Relaxed point defects in Cu7BiSc6O14 (R-3)

Each is one defect in a periodic cell, named by the atoms that it adds and removes. Nearby atoms may have rearranged, and its site needn't be the most stable one. Unless it was free, the lattice is the bulk crystal's, which may come from another functional.

Sc in place of one O atom (Bi4Cu28O55Sc25, charge +4, atomic moments summing to 0.7 μB), loosely relaxed in r2SCAN:
112
Lattice="0 10.0216 5.6952 8.679 -5.0108 5.6952 8.679 5.0108 -5.6952" pbc="T T T"
O 8.728 5.014 -3.868
Sc 9.893 3.55 -2.884
Sc 6.873 4.659 -2.861
Sc 9.336 6.744 -2.815
Bi 13.031 2.458 -2.503
O 8.074 3.222 -1.852
O 4.998 4.378 -1.86
O 10.891 2.057 -1.771
O 10.569 5.337 -1.811
O 7.473 6.408 -1.807
O 9.958 8.547 -1.829
Cu 8.719 0.06 0.022
Cu 14.479 0.825 -0.026
Cu 5.571 1.07 -0.031
Cu 10.915 2.044 0.041
Cu 8.112 3.108 -0.035
Cu 4.912 4.355 -0.033
Cu 10.569 5.431 0.012
Cu 7.374 6.432 0.024
Cu 12.348 7.303 0.021
Cu 4.335 7.51 0.043
Cu 9.934 8.483 -0.007
Cu 9.257 11.87 -0.018
Cu 2.525 2.132 0.055
Cu 13.844 4.54 0.112
Cu 6.728 9.642 0.051
O 11.575 -0.839 1.732
O 6.489 12.924 1.699
O 5.557 1.061 1.795
O 14.264 1.052 1.794
O 11.122 2.148 1.85
O 16.702 2.998 1.816
O 8.073 3.097 1.794
O 4.923 4.341 1.803
O 2.062 5.398 1.842
O 10.587 5.369 1.844
O 13.008 7.379 1.794
O 9.896 8.547 1.818
O 9.333 11.773 1.8
O 3.145 -1.074 1.926
O 8.65 0.061 1.884
O 2.557 2.164 1.9
O 13.66 4.27 1.899
O 7.339 6.486 1.863
O 4.354 7.494 1.891
O 6.804 9.658 1.873
O 12.446 10.676 1.871
Sc 6.166 2.879 2.471
Sc 6.822 -0.265 2.848
Sc 12.412 0.741 2.832
Sc 11.792 3.859 2.825
Sc 8.034 8.274 2.847
Sc 13.67 9.177 2.756
Sc 10.518 10.338 2.807
Sc 7.501 11.445 2.85
Sc 9.939 -1.367 2.874
Sc 3.724 0.726 2.887
Sc 9.335 1.777 2.898
Sc 14.869 2.773 2.899
Sc 3.131 3.948 2.922
Sc 5.525 6.102 2.893
Sc 2.522 7.195 2.929
Sc 11.141 7.186 2.867
Sc 4.975 9.261 2.918
Bi 8.691 5.011 3.04
Sc 14.063 5.967 3.061
O 14.981 7.716 3.717
O 11.847 8.924 3.802
O 14.59 10.703 3.822
O 5.648 11.054 3.848
O 11.083 -2.849 3.912
O 8.053 -1.685 3.905
O 10.538 0.364 3.907
O 13.022 2.474 3.882
O 15.363 4.59 3.92
O 3.713 5.736 3.929
O 12.281 5.674 3.906
O 0.611 6.945 3.855
O 6.217 7.833 3.94
O 8.699 10.01 3.867
O 5.1 -0.401 3.999
O 4.478 2.547 3.99
O 10.097 3.391 3.977
O 9.363 7.033 3.974
O 3.123 8.94 3.964
O 7.343 1.652 4.051
O 6.511 4.453 4.064
Sc 6.204 2.933 5.357
Cu 15.132 7.813 5.568
Cu 11.674 9.118 5.613
Cu 8.027 -1.8 5.714
Cu 10.581 0.423 5.723
Cu 7.915 0.775 5.746
Cu 12.299 5.43 5.709
Cu 3.756 5.756 5.749
Cu 17.294 9.988 5.689
Cu 10.072 3.458 5.793
Cu 7.073 5.536 5.811
Cu 9.224 6.923 5.78
Cu 6.281 7.873 5.762
Cu 3.145 8.908 5.785
O 6.727 4.058 7.057
O 12.31 5.422 7.516
O 9.939 3.59 7.595
O 9.327 6.828 7.59
O 6.304 7.945 7.59
Bi 13.053 7.524 8.302
Bi 8.633 0.026 8.363
Sc 8.125 3.358 8.584
Sc 10.575 5.352 8.647
Sc 7.549 6.611 8.649
O 8.661 5.039 9.54

Sc in place of one O atom (Bi4Cu28O55Sc25, charge -2, atomic moments summing to 0.8 μB), loosely relaxed in r2SCAN:
112
Lattice="0 10.0216 5.6952 8.679 -5.0108 5.6952 8.679 5.0108 -5.6952" pbc="T T T"
O 8.693 4.967 -3.913
Sc 9.918 3.55 -2.86
Sc 6.844 4.678 -2.893
Sc 9.311 6.737 -2.883
Bi 4.332 2.483 -2.497
O 11.105 2.057 -1.94
O 8.084 3.197 -1.871
O 10.436 5.324 -1.877
O 7.474 6.43 -1.855
O 9.953 8.574 -1.905
O 5.06 4.571 -1.807
Bi 13.733 3.897 -0.707
Cu 14.27 1.103 -0.07
Cu 11.274 2.248 -0.063
Cu 7.975 3.005 -0.075
Cu 11.229 5.03 -0.124
Cu 7.352 6.606 -0.062
Cu 9.904 8.65 -0.064
Cu 9.26 11.773 -0.061
Cu 2.876 2.183 0.005
Cu 4.846 3.992 -0.015
Cu 7.004 9.563 0.044
Cu 5.374 1.22 0.069
Cu 13.366 5.801 0.776
O 7.957 2.899 1.731
O 16.626 2.919 1.715
O 2.195 5.456 1.695
O 7.26 6.648 1.742
O 11.696 -1.011 1.778
O 8.704 -0.026 1.786
O 14.263 1.069 1.789
O 11.163 2.196 1.815
O 5.023 4.266 1.827
O 10.815 5.392 1.753
O 4.332 7.516 1.835
O 13.021 7.518 1.835
O 9.891 8.557 1.775
O 6.83 9.648 1.846
O 12.373 10.627 1.771
O 9.3 11.771 1.767
O 3.138 -1.06 1.859
O 5.493 0.994 1.942
O 2.482 2.13 1.855
O 6.331 12.891 1.867
O 13.705 4.384 2.233
Bi 8.702 4.971 2.56
Sc 6.878 -0.354 2.739
Sc 12.4 0.73 2.736
Sc 9.888 -1.496 2.778
Sc 9.33 1.723 2.847
Sc 3.147 3.927 2.772
Sc 5.54 6.061 2.81
Sc 11.169 7.172 2.815
Sc 13.643 9.277 2.847
Sc 10.52 10.345 2.796
Sc 7.48 11.429 2.822
Sc 3.637 0.742 2.932
Sc 6.174 2.789 2.878
Sc 14.856 2.809 2.867
Sc 11.839 3.933 2.903
Sc 2.5 7.175 2.865
Sc 8.038 8.247 2.863
Sc 4.974 9.253 2.857
Sc 14.284 6.054 3.275
O 8.065 -1.839 3.726
O 10.553 0.294 3.788
O 4.314 2.6 3.841
O 6.751 4.616 3.83
O 3.717 5.725 3.839
O 0.616 6.831 3.803
O 9.315 6.852 3.822
O 11.773 8.942 3.823
O 8.724 9.999 3.831
O 14.252 11.024 3.751
O 10.817 -2.963 3.924
O 7.488 1.41 3.854
O 12.994 2.431 3.871
O 9.956 3.499 3.872
O 15.637 4.59 3.932
O 6.193 7.812 3.864
O 14.88 7.962 3.947
O 3.098 8.916 3.901
O 12.311 5.82 3.98
O 5.803 10.84 3.955
Cu 7.865 -1.969 5.567
Cu 10.788 0.361 5.584
Cu 3.76 5.598 5.65
Cu 9.323 6.746 5.649
Cu 7.102 1.433 5.682
Cu 12.963 2.46 5.694
Cu 4.314 2.943 5.669
Cu 9.922 3.562 5.702
Cu 6.725 4.615 5.652
Cu 6.133 7.835 5.68
Cu 3.173 8.945 5.724
Cu 11.773 8.974 5.655
Cu 8.75 10 5.658
Cu 17.216 10 5.651
Cu 12.251 5.722 5.787
Cu 14.92 8.012 5.759
O 7.105 1.61 7.542
O 9.88 3.537 7.528
O 6.793 4.635 7.474
O 9.276 6.714 7.462
O 6.147 7.883 7.499
O 12.325 5.538 7.586
Bi 8.676 -0.022 8.159
Sc 4.274 7.399 8.343
Sc 8.011 3.233 8.504
Sc 7.408 6.424 8.485
Sc 10.475 5.319 8.557
O 8.591 4.987 9.515

Sc in place of one Cu atom (Bi4Cu27O56Sc25, charge +2), loosely relaxed in r2SCAN:
112
Lattice="0 10.0216 5.6952 8.679 -5.0108 5.6952 8.679 5.0108 -5.6952" pbc="T T T"
O 8.723 5.016 -3.878
Sc 9.901 3.574 -2.914
Sc 6.883 4.664 -2.82
Sc 9.336 6.751 -2.83
Bi 13.042 2.494 -2.511
O 4.997 4.345 -1.865
O 9.936 8.599 -1.9
O 10.899 2.085 -1.781
O 8.102 3.227 -1.842
O 10.574 5.343 -1.812
O 7.521 6.411 -1.777
Cu 5.511 1.01 -0.051
Cu 9.948 8.627 -0.064
Cu 9.165 11.777 -0.063
Cu 2.574 2.152 0.044
Cu 10.984 2.155 0.036
Cu 8.178 3.214 -0.02
Cu 4.906 4.344 -0.043
Cu 10.499 5.316 0.024
Cu 7.509 6.423 0.043
Cu 4.252 7.446 0.046
Cu 12.626 7.963 0.041
Cu 6.877 9.722 -0.022
Cu 14.466 0.996 0.08
Cu 13.686 4.096 0.143
O 6.497 12.952 1.745
O 11.565 -0.867 1.757
O 8.704 0.015 1.835
O 5.539 1.057 1.782
O 11.171 2.168 1.845
O 16.648 2.899 1.757
O 8.13 3.173 1.808
O 4.931 4.315 1.78
O 2.204 5.423 1.812
O 12.982 7.535 1.817
O 9.916 8.598 1.763
O 6.826 9.681 1.812
O 9.325 11.798 1.767
O 3.143 -1.003 1.909
O 14.279 1.066 1.889
O 2.569 2.17 1.895
O 13.665 4.208 1.942
O 10.601 5.367 1.857
O 7.409 6.473 1.868
O 4.324 7.49 1.884
O 12.452 10.78 1.923
Sc 6.221 2.907 2.532
Sc 6.882 -0.324 2.709
Sc 12.4 0.736 2.846
Sc 5.55 6.099 2.843
Sc 11.164 7.201 2.832
Sc 8.048 8.278 2.814
Sc 10.498 10.361 2.799
Sc 7.494 11.456 2.844
Sc 9.903 -1.43 2.927
Sc 3.726 0.769 2.882
Sc 9.357 1.759 2.876
Sc 11.819 3.902 2.88
Sc 3.162 3.969 2.908
Sc 14.216 6.07 2.91
Sc 4.976 9.255 2.852
Sc 13.665 9.258 2.889
Sc 14.891 2.788 2.973
Sc 2.506 7.172 2.966
Bi 8.701 5.022 3.156
O 8.004 -1.771 3.825
O 7.42 1.528 3.828
O 15.503 4.667 3.834
O 12.373 5.744 3.844
O 0.543 6.822 3.79
O 14.92 7.824 3.806
O 11.788 8.982 3.822
O 8.693 10.028 3.838
O 5.647 11.031 3.825
O 11.105 -2.89 3.908
O 10.555 0.341 3.891
O 13.031 2.464 3.91
O 6.516 4.519 3.884
O 9.395 7.113 3.949
O 6.217 7.847 3.865
O 3.137 8.938 3.946
O 4.515 2.499 3.98
O 10.132 3.346 3.987
O 3.743 5.727 3.958
O 14.476 10.871 3.961
O 5.275 -0.169 4.179
Sc 6.122 1.491 5.286
Cu 7.949 -2.026 5.632
Cu 15.126 7.896 5.623
Cu 11.574 9.068 5.636
Cu 10.855 0.399 5.687
Cu 6.526 4.656 5.693
Cu 12.302 5.523 5.651
Cu 6.151 7.859 5.695
Cu 8.75 10.015 5.683
Cu 17.288 9.984 5.67
Cu 10.192 3.456 5.796
Cu 3.821 5.72 5.782
Cu 9.404 7.019 5.768
Cu 3.208 9 5.771
O 7.02 1.58 7.128
O 6.788 4.682 7.486
O 12.285 5.414 7.465
O 6.242 7.895 7.529
O 9.939 3.534 7.591
O 9.35 6.789 7.579
Bi 8.661 0 8.143
Bi 13.025 7.503 8.277
Sc 8.027 3.237 8.418
Sc 7.494 6.419 8.496
Sc 10.531 5.312 8.623
O 8.64 4.942 9.519

Sc in place of one Cu atom (Bi4Cu27O56Sc25, charge +1, atomic moments summing to 0.8 μB), loosely relaxed in r2SCAN:
112
Lattice="0 10.0216 5.6952 8.679 -5.0108 5.6952 8.679 5.0108 -5.6952" pbc="T T T"
O 8.716 5.022 -3.874
Sc 9.91 3.578 -2.917
Sc 6.886 4.676 -2.816
Sc 9.336 6.755 -2.817
Bi 13.044 2.501 -2.415
O 4.992 4.336 -1.864
O 9.944 8.6 -1.895
O 10.891 2.061 -1.806
O 8.099 3.235 -1.827
O 10.559 5.353 -1.798
O 7.503 6.433 -1.78
Cu 9.957 8.619 -0.06
Cu 9.155 11.777 -0.061
Cu 5.513 1.064 -0.035
Cu 2.598 2.155 0.048
Cu 11.132 2.166 0.028
Cu 8.17 3.231 -0.003
Cu 4.906 4.325 -0.044
Cu 10.497 5.317 0.029
Cu 7.508 6.431 0.042
Cu 12.656 8.029 0.039
Cu 6.865 9.72 -0.02
Cu 14.393 1.102 0.069
Cu 13.422 3.532 0.062
O 6.504 12.956 1.748
O 11.562 -0.857 1.764
O 5.545 1.072 1.798
O 16.659 2.903 1.761
O 8.128 3.174 1.827
O 4.936 4.312 1.779
O 13.693 4.288 1.841
O 2.208 5.432 1.817
O 12.988 7.513 1.808
O 9.908 8.581 1.766
O 6.821 9.691 1.817
O 9.309 11.797 1.768
O 3.091 -0.925 1.909
O 8.704 0.03 1.852
O 14.27 1.051 1.901
O 11.151 2.141 1.863
O 2.572 2.181 1.903
O 10.585 5.38 1.857
O 7.421 6.478 1.868
O 4.329 7.516 1.865
O 12.407 10.651 1.875
Sc 6.222 2.909 2.578
Sc 6.876 -0.323 2.742
Sc 11.841 3.914 2.793
Sc 5.553 6.111 2.816
Sc 11.172 7.199 2.835
Sc 8.05 8.286 2.815
Sc 10.514 10.353 2.778
Sc 9.899 -1.423 2.933
Sc 12.397 0.745 2.866
Sc 3.732 0.77 2.905
Sc 9.35 1.768 2.9
Sc 14.877 2.817 2.908
Sc 3.166 3.972 2.908
Sc 14.215 6.062 2.906
Sc 4.977 9.269 2.866
Sc 13.657 9.262 2.859
Sc 7.501 11.461 2.862
Sc 2.512 7.183 2.957
Bi 8.709 5.019 3.177
O 8.019 -1.775 3.845
O 15.501 4.659 3.834
O 12.368 5.727 3.834
O 0.553 6.825 3.792
O 14.925 7.824 3.805
O 11.79 8.961 3.834
O 8.69 10.023 3.846
O 5.639 11.051 3.835
O 11.116 -2.884 3.91
O 10.553 0.345 3.908
O 7.407 1.545 3.88
O 13.04 2.504 3.878
O 6.514 4.56 3.874
O 3.751 5.746 3.93
O 6.218 7.852 3.858
O 3.138 8.941 3.95
O 14.478 10.849 3.936
O 4.523 2.514 3.99
O 10.165 3.367 3.979
O 9.396 7.116 3.953
O 5.28 -0.148 4.231
Sc 6.06 1.392 5.314
Cu 7.935 -2.042 5.643
Cu 12.302 5.499 5.642
Cu 15.131 7.891 5.623
Cu 11.57 9.05 5.642
Cu 10.858 0.422 5.699
Cu 12.953 2.507 5.716
Cu 6.556 4.685 5.681
Cu 3.78 5.658 5.748
Cu 6.238 7.877 5.691
Cu 8.743 9.989 5.691
Cu 17.297 9.982 5.672
Cu 10.203 3.457 5.792
Cu 9.403 7.025 5.772
Cu 3.172 9.027 5.776
O 7.033 1.561 7.142
O 6.809 4.676 7.474
O 12.286 5.413 7.461
O 6.356 7.926 7.513
O 9.941 3.539 7.588
O 9.366 6.793 7.583
Bi 8.655 0.011 8.149
Bi 13.025 7.509 8.26
Sc 8.023 3.237 8.42
Sc 7.49 6.43 8.484
Sc 10.531 5.318 8.63
O 8.648 4.942 9.521

Bi in place of one O atom (Bi5Cu28O55Sc24, charge +1, atomic moments summing to 1.8 μB), loosely relaxed in r2SCAN:
112
Lattice="0 10.0216 5.6952 8.679 -5.0108 5.6952 8.679 5.0108 -5.6952" pbc="T T T"
O 8.66 5.046 -3.828
Sc 9.858 3.602 -2.88
Sc 6.831 4.712 -2.827
Sc 9.287 6.794 -2.764
Bi 4.34 2.522 -2.588
Bi 13.013 2.541 -2.611
O 8.023 3.242 -1.857
O 10.869 2.107 -1.8
O 10.521 5.35 -1.808
O 7.428 6.461 -1.783
O 9.945 8.57 -1.848
O 5.016 4.594 -1.739
Cu 5.651 0.925 0.02
Cu 10.987 2.141 -0.001
Cu 8.047 3.24 -0.032
Cu 10.562 5.407 0.017
Cu 7.377 6.431 0.033
Cu 9.931 8.623 -0.036
Cu 6.861 9.716 -0.023
Cu 9.276 11.784 -0.032
Cu 14.399 0.983 0.075
Cu 2.249 2.126 0.074
Cu 4.93 4.516 0.068
Cu 13.745 4.594 0.105
Cu 12.903 7.513 0.058
O 8.704 -0.051 1.729
O 3.033 -0.984 1.844
O 11.724 -1.003 1.836
O 5.489 1.11 1.81
O 11.194 2.177 1.793
O 16.606 2.937 1.774
O 7.994 3.222 1.792
O 10.605 5.403 1.845
O 2.168 5.475 1.776
O 4.323 7.538 1.843
O 9.903 8.612 1.782
O 6.812 9.695 1.79
O 9.302 11.823 1.784
O 6.257 12.94 1.844
O 14.223 1.092 1.87
O 2.435 2.189 1.882
O 4.946 4.284 1.866
O 13.608 4.324 1.926
O 7.365 6.493 1.852
O 12.986 7.513 1.92
O 12.408 10.655 1.862
Sc 9.293 1.782 2.638
Sc 6.794 -0.299 2.679
Sc 9.884 -1.44 2.778
Sc 12.378 0.768 2.834
Sc 5.519 6.095 2.843
Sc 11.121 7.231 2.822
Sc 8.03 8.29 2.79
Sc 4.986 9.277 2.834
Sc 10.505 10.371 2.799
Sc 7.479 11.464 2.801
Sc 3.672 0.782 2.872
Sc 6.143 2.844 2.851
Sc 14.831 2.839 2.903
Sc 11.759 3.916 2.853
Sc 3.111 3.961 2.912
Sc 2.512 7.212 2.915
Sc 13.641 9.285 2.9
Bi 8.656 5.025 3.1
Sc 14.083 6.049 3.116
O 7.524 1.38 3.618
O 8.015 -1.712 3.833
O 10.474 0.337 3.84
O 0.623 6.877 3.85
O 6.202 7.861 3.835
O 8.675 10.042 3.785
O 4.29 2.526 3.893
O 12.982 2.516 3.877
O 10.045 3.3 3.931
O 15.429 4.655 3.858
O 12.246 5.732 3.933
O 3.705 5.772 3.915
O 9.35 7.122 3.918
O 14.898 7.827 3.887
O 3.13 8.993 3.884
O 11.774 8.986 3.872
O 5.788 10.889 3.915
O 10.857 -2.886 3.953
O 5.077 -0.414 3.953
O 6.527 4.623 3.955
O 14.455 10.913 3.968
Cu 8.49 0.275 5.019
Cu 7.948 -2.032 5.645
Cu 8.69 10.009 5.608
Cu 8.675 -4.857 5.741
Cu 10.83 0.463 5.651
Cu 12.961 2.457 5.706
Cu 3.759 5.703 5.734
Cu 12.297 5.749 5.75
Cu 9.331 7.016 5.721
Cu 6.223 7.852 5.66
Cu 14.901 7.87 5.715
Cu 3.103 9.017 5.709
Cu 11.724 8.951 5.701
Cu 9.927 3.381 5.765
Cu 6.656 4.727 5.779
Bi 6.954 1.922 6.252
O 9.299 6.789 7.521
O 6.266 7.869 7.487
O 9.889 3.598 7.595
O 6.832 4.691 7.603
O 12.372 5.67 7.561
Bi 8.637 0.056 8.179
Sc 10.535 5.366 8.54
Sc 7.463 6.466 8.517
Sc 8.094 3.364 8.775
O 8.705 5.102 9.611

Bi in place of one O atom (Bi5Cu28O55Sc24, charge +3), loosely relaxed in r2SCAN:
112
Lattice="0 10.0216 5.6952 8.679 -5.0108 5.6952 8.679 5.0108 -5.6952" pbc="T T T"
O 8.686 5.024 -3.816
Sc 9.874 3.568 -2.86
Sc 6.848 4.692 -2.822
Sc 9.308 6.767 -2.788
Bi 4.36 2.537 -2.722
Bi 13.007 2.495 -2.506
O 8.036 3.227 -1.857
O 10.862 2.071 -1.751
O 10.556 5.349 -1.845
O 7.444 6.468 -1.828
O 9.92 8.591 -1.83
O 5.021 4.552 -1.739
Cu 7.97 2.99 -0.056
Cu 8.683 0.083 -0.018
Cu 5.71 1.033 0.031
Cu 2.306 2.163 0.041
Cu 10.775 5.467 -0.046
Cu 7.274 6.63 -0.036
Cu 12.733 7.424 0.029
Cu 4.342 7.476 0.026
Cu 9.922 8.57 0.008
Cu 6.808 9.658 0.028
Cu 9.323 11.824 0
Cu 17.338 0.101 0.062
Cu 14.416 0.878 0.055
Cu 10.921 2.083 0.056
Cu 4.958 4.485 0.076
Cu 13.722 4.6 0.115
O 11.677 -0.939 1.791
O 8.658 -0.002 1.82
O 5.547 1.099 1.84
O 14.228 1.074 1.85
O 7.907 2.918 1.763
O 16.659 2.976 1.773
O 2.122 5.439 1.789
O 10.86 5.438 1.759
O 7.217 6.687 1.772
O 9.903 8.562 1.836
O 6.815 9.684 1.846
O 9.33 11.793 1.811
O 6.341 12.938 1.795
O 3.09 -1.07 1.882
O 2.445 2.195 1.857
O 11.139 2.184 1.86
O 4.964 4.306 1.892
O 13.652 4.338 1.921
O 13.076 7.443 1.881
O 4.319 7.542 1.862
O 12.433 10.677 1.878
Bi 8.653 5.031 2.538
Sc 6.793 -0.334 2.743
Sc 9.885 -1.441 2.765
Sc 3.683 0.761 2.802
Sc 12.393 0.759 2.838
Sc 9.309 1.769 2.789
Sc 6.119 2.871 2.828
Sc 10.517 10.348 2.815
Sc 7.494 11.447 2.815
Sc 14.844 2.815 2.875
Sc 11.756 3.914 2.892
Sc 3.114 3.959 2.907
Sc 5.519 6.135 2.895
Sc 2.52 7.215 2.895
Sc 11.138 7.194 2.87
Sc 8.019 8.287 2.883
Sc 4.985 9.281 2.884
Sc 13.668 9.256 2.85
Sc 14.068 6.003 3.167
O 8.024 -1.769 3.846
O 6.785 4.692 3.835
O 9.29 6.843 3.841
O 14.961 7.775 3.823
O 11.824 8.94 3.842
O 8.7 10.023 3.847
O 10.912 -2.869 3.917
O 10.503 0.328 3.876
O 7.492 1.38 3.913
O 4.258 2.514 3.869
O 12.994 2.518 3.88
O 9.903 3.513 3.886
O 15.423 4.621 3.897
O 3.695 5.766 3.921
O 0.645 6.889 3.873
O 6.186 7.868 3.911
O 3.104 8.973 3.91
O 14.512 10.81 3.94
O 5.754 10.955 3.919
O 5.075 -0.385 3.989
O 12.268 5.712 3.964
Cu 8.481 0.267 5.205
Cu 8.027 -2.048 5.657
Cu 10.834 0.35 5.674
Cu 9.812 3.594 5.726
Cu 6.95 4.839 5.676
Cu 3.711 5.784 5.745
Cu 9.23 6.731 5.669
Cu 6.158 7.828 5.729
Cu 15.034 7.857 5.666
Cu 3.119 8.907 5.743
Cu 11.752 9.006 5.665
Cu 12.32 5.656 5.763
Bi 6.736 2.135 5.986
O 6.905 4.597 7.514
O 9.297 6.776 7.492
O 9.863 3.596 7.568
O 12.368 5.601 7.564
O 6.229 7.872 7.554
Bi 8.667 0.015 8.303
Sc 7.473 6.454 8.49
Sc 10.552 5.375 8.554
Sc 8.148 3.395 8.804
O 8.718 5.112 9.625

Bi in place of one O atom (Bi5Cu28O55Sc24, charge +5), loosely relaxed in r2SCAN:
112
Lattice="0 10.0216 5.6952 8.679 -5.0108 5.6952 8.679 5.0108 -5.6952" pbc="T T T"
O 8.69 5.056 -3.793
Sc 9.875 3.569 -2.864
Sc 6.855 4.681 -2.794
Sc 9.304 6.764 -2.771
Bi 13.005 2.489 -2.478
O 9.816 8.714 -1.864
O 10.867 2.07 -1.762
O 8.052 3.233 -1.844
O 4.959 4.41 -1.825
O 10.559 5.364 -1.825
O 7.443 6.464 -1.799
Cu 8.684 0.077 -0.01
Cu 5.585 1.099 -0.036
Cu 10.918 2.069 0.045
Cu 8.061 3.067 -0.042
Cu 4.826 4.374 -0.008
Cu 10.699 5.379 -0.021
Cu 7.357 6.59 0.003
Cu 13.02 7.419 0.024
Cu 4.305 7.462 0.029
Cu 9.773 8.718 -0.018
Cu 9.257 11.752 0.018
Cu 17.317 0.153 0.094
Cu 14.475 0.94 0.061
Cu 2.449 2.241 0.059
Cu 13.745 4.611 0.124
Cu 6.856 9.64 0.051
O 11.574 -0.818 1.729
O 6.462 12.966 1.735
O 8.629 0.011 1.835
O 5.523 1.089 1.786
O 11.15 2.19 1.846
O 7.96 3.024 1.77
O 16.671 3.014 1.803
O 4.883 4.324 1.819
O 2.061 5.431 1.824
O 10.744 5.398 1.788
O 7.279 6.6 1.815
O 9.884 8.581 1.801
O 9.321 11.794 1.823
O 3.104 -1.067 1.914
O 14.24 1.082 1.862
O 2.467 2.218 1.902
O 13.666 4.353 1.933
O 13.097 7.427 1.862
O 4.295 7.521 1.866
O 6.793 9.681 1.869
O 12.461 10.693 1.887
Sc 6.088 2.894 2.645
Sc 6.751 -0.343 2.694
Sc 9.33 1.786 2.724
Sc 9.9 -1.435 2.771
Sc 3.682 0.752 2.836
Sc 12.393 0.758 2.842
Bi 8.663 5.04 2.795
Sc 11.129 7.217 2.81
Sc 13.677 9.251 2.847
Sc 10.51 10.355 2.805
Sc 7.488 11.456 2.849
Sc 14.848 2.806 2.908
Sc 11.758 3.898 2.882
Sc 3.107 3.974 2.937
Sc 5.506 6.128 2.852
Sc 2.518 7.204 2.946
Sc 8.018 8.298 2.875
Sc 4.968 9.277 2.908
Sc 14.039 5.987 3.19
O 14.992 7.735 3.776
O 11.824 8.935 3.802
O 5.639 11.062 3.847
O 11.046 -2.817 3.912
O 8.014 -1.733 3.874
O 10.463 0.347 3.904
O 7.451 1.457 3.893
O 4.345 2.532 3.895
O 12.998 2.511 3.889
O 6.622 4.584 3.896
O 15.458 4.626 3.915
O 12.233 5.709 3.942
O 3.707 5.756 3.933
O 0.621 6.833 3.895
O 9.345 6.962 3.899
O 6.177 7.839 3.899
O 8.691 10.028 3.853
O 14.536 10.795 3.949
O 5.099 -0.364 3.997
O 9.965 3.408 3.968
O 3.092 8.949 3.952
Cu 8.566 0.075 4.984
Cu 15.12 7.814 5.616
Cu 11.641 9.09 5.609
Cu 7.949 -2.117 5.687
Cu 10.85 0.41 5.704
Cu 6.759 4.804 5.702
Cu 12.221 5.541 5.734
Cu 9.33 6.826 5.716
Cu 6.152 7.751 5.713
Cu 9.846 3.5 5.791
Cu 3.814 5.791 5.754
Cu 3.115 8.901 5.777
Bi 7.056 2.149 5.887
O 6.918 4.595 7.524
O 12.296 5.454 7.525
O 9.325 6.778 7.54
O 6.236 7.857 7.54
O 9.828 3.571 7.622
Bi 8.639 0.03 8.298
Bi 13.034 7.54 8.344
Sc 7.477 6.464 8.495
Sc 10.576 5.393 8.645
Sc 8.172 3.426 8.892
O 8.727 5.151 9.667

Bi in place of one O atom (Bi5Cu28O55Sc24, charge -1), loosely relaxed in r2SCAN:
112
Lattice="0 10.0216 5.6952 8.679 -5.0108 5.6952 8.679 5.0108 -5.6952" pbc="T T T"
O 8.662 5.037 -3.813
Sc 9.862 3.611 -2.874
Sc 6.846 4.703 -2.765
Sc 9.292 6.809 -2.778
Bi 13.022 2.553 -2.464
O 10.823 2.093 -1.782
O 8.045 3.244 -1.805
O 4.937 4.32 -1.838
O 10.522 5.351 -1.803
O 10.032 8.453 -1.799
O 7.428 6.438 -1.737
Cu 5.441 1.131 -0.075
Cu 10.919 2.052 0.022
Cu 2.532 2.201 -0.004
Cu 8.103 3.338 0.01
Cu 4.855 4.294 -0.006
Cu 10.432 5.423 0.03
Cu 12.936 7.559 0.027
Cu 9.925 8.526 -0.005
Cu 6.794 9.698 0.014
Cu 9.231 11.856 -0.023
Cu 17.289 0.113 0.056
Cu 14.409 0.953 0.127
Cu 13.882 4.617 0.094
Cu 7.46 6.398 0.08
O 8.706 -0.056 1.745
O 5.465 1.123 1.739
O 11.556 -0.812 1.756
O 2.449 2.188 1.827
O 11.177 2.152 1.808
O 16.556 2.869 1.786
O 8.042 3.297 1.835
O 4.937 4.298 1.813
O 2.201 5.496 1.811
O 9.867 8.614 1.806
O 6.8 9.708 1.842
O 9.293 11.833 1.792
O 6.516 12.992 1.75
O 3.064 -1.016 1.908
O 14.203 1.042 1.932
O 13.584 4.241 1.909
O 10.519 5.394 1.867
O 7.404 6.477 1.905
O 4.337 7.546 1.883
O 12.93 7.558 1.898
O 12.42 10.735 1.893
Sc 6.782 -0.271 2.638
Sc 9.279 1.78 2.689
Sc 6.139 2.852 2.798
Sc 11.758 3.904 2.811
Sc 5.511 6.082 2.821
Sc 11.121 7.23 2.819
Sc 8.025 8.293 2.83
Sc 10.504 10.386 2.764
Sc 9.877 -1.418 2.855
Sc 3.677 0.8 2.874
Sc 12.354 0.759 2.913
Sc 14.815 2.834 2.935
Sc 3.095 3.96 2.933
Sc 4.976 9.273 2.898
Sc 13.648 9.287 2.872
Sc 7.487 11.482 2.854
Sc 14.104 6.029 2.998
Sc 2.513 7.21 2.951
Bi 8.659 5.023 3.235
O 7.478 1.401 3.571
O 8.007 -1.707 3.842
O 14.909 7.817 3.822
O 11.76 9.016 3.835
O 8.672 10.058 3.81
O 5.611 11.104 3.805
O 11.145 -2.822 3.855
O 5.104 -0.372 3.92
O 10.46 0.349 3.877
O 4.322 2.529 3.861
O 12.959 2.497 3.914
O 10.075 3.286 3.945
O 6.475 4.6 3.936
O 15.326 4.638 3.895
O 12.251 5.72 3.867
O 3.729 5.768 3.939
O 0.635 6.944 3.862
O 6.202 7.859 3.874
O 9.368 7.165 3.975
O 3.154 8.988 3.963
O 14.469 10.879 4.014
Cu 8.445 0.212 5.093
Cu 7.879 -2.096 5.65
Cu 15.133 7.901 5.631
Cu 11.55 9.141 5.635
Cu 8.813 10.014 5.627
Cu 10.822 0.461 5.68
Cu 12.885 2.503 5.748
Cu 12.23 5.47 5.667
Cu 6.144 7.758 5.701
Cu 10.068 3.393 5.788
Cu 6.52 4.768 5.766
Cu 3.852 5.774 5.76
Cu 9.393 7.028 5.781
Cu 3.174 9.01 5.781
Bi 7.049 1.905 6.287
O 12.303 5.428 7.479
O 6.209 7.856 7.533
O 9.964 3.633 7.623
O 6.8 4.762 7.587
O 9.338 6.797 7.584
Bi 8.596 0.078 8.041
Bi 13.026 7.541 8.207
Sc 7.464 6.464 8.533
Sc 10.559 5.358 8.629
Sc 8.115 3.349 8.678
O 8.707 5.101 9.615
